Relaxed structures: BaCuTe2

In BaCuTe2, a fraction x of the Ba atoms was replaced by Pb. Every composition used one cell of 16 atoms with 4 of these sites, and the atoms and the lattice relaxed.

Ba3PbCu4Te8 (I4mm), unstable to distortion according to a learned potential, relaxed in PBEsol:
{"group": "I4mm", "cell": {"a": 6.763, "c": 20.343}, "sites": [["Ba", "2a", 0, 0, 0.3924], ["Ba", "4b", 0, 0.5, 0.1041], ["Cu", "2a", 0, 0, 0.1938], ["Cu", "2a", 0, 0, 0.6871], ["Cu", "4b", 0, 0.5, 0.3065], ["Pb", "2a", 0, 0, 0.9208], ["Te", "2a", 0, 0, 0.0675], ["Te", "2a", 0, 0, 0.5636], ["Te", "4b", 0, 0.5, 0.4306], ["Te", "8c", 0.2488, 0.2488, 0.7481]]}

BaPbCu2Te4 (Imma), unstable to distortion according to a learned potential, relaxed in PBEsol:
{"group": "Imma", "cell": {"a": 6.713, "b": 6.724, "c": 20.381}, "sites": [["Ba", "4e", 0, 0.25, 0.8909], ["Cu", "4e", 0, 0.25, 0.189], ["Cu", "4e", 0, 0.25, 0.6961], ["Pb", "4e", 0, 0.25, 0.4215], ["Te", "4e", 0, 0.25, 0.0655], ["Te", "4e", 0, 0.25, 0.5695], ["Te", "8g", 0.25, 0.003, 0.25]]}

BaPb3Cu4Te8 (I4mm), unstable to distortion according to a learned potential, relaxed in PBEsol:
{"group": "I4mm", "cell": {"a": 6.678, "c": 20.298}, "sites": [["Ba", "2a", 0, 0, 0.1106], ["Cu", "2a", 0, 0, 0.3018], ["Cu", "2a", 0, 0, 0.8092], ["Cu", "4b", 0, 0.5, 0.1914], ["Pb", "2a", 0, 0, 0.5794], ["Pb", "4b", 0, 0.5, 0.415], ["Te", "2a", 0, 0, 0.4291], ["Te", "2a", 0, 0, 0.9332], ["Te", "4b", 0, 0.5, 0.0648], ["Te", "8c", 0.2482, 0.2482, 0.7486]]}

PbCuTe2 (P4/nmm), relaxed in r2SCAN:
{"group": "P4/nmm", "origin": 2, "cell": {"a": 4.786, "c": 10.231}, "sites": [["Cu", "2c", 0.25, 0.25, 0.1061], ["Pb", "2c", 0.25, 0.25, 0.6634], ["Te", "2a", 0.25, 0.75, 0], ["Te", "2c", 0.25, 0.25, 0.3639]]}

PbCuTe2 (P4/nmm), relaxed in PBEsol:
{"group": "P4/nmm", "origin": 2, "cell": {"a": 4.684, "c": 10.075}, "sites": [["Cu", "2c", 0.25, 0.25, 0.1153], ["Pb", "2c", 0.25, 0.25, 0.6764], ["Te", "2a", 0.25, 0.75, 0], ["Te", "2c", 0.25, 0.25, 0.3698]]}
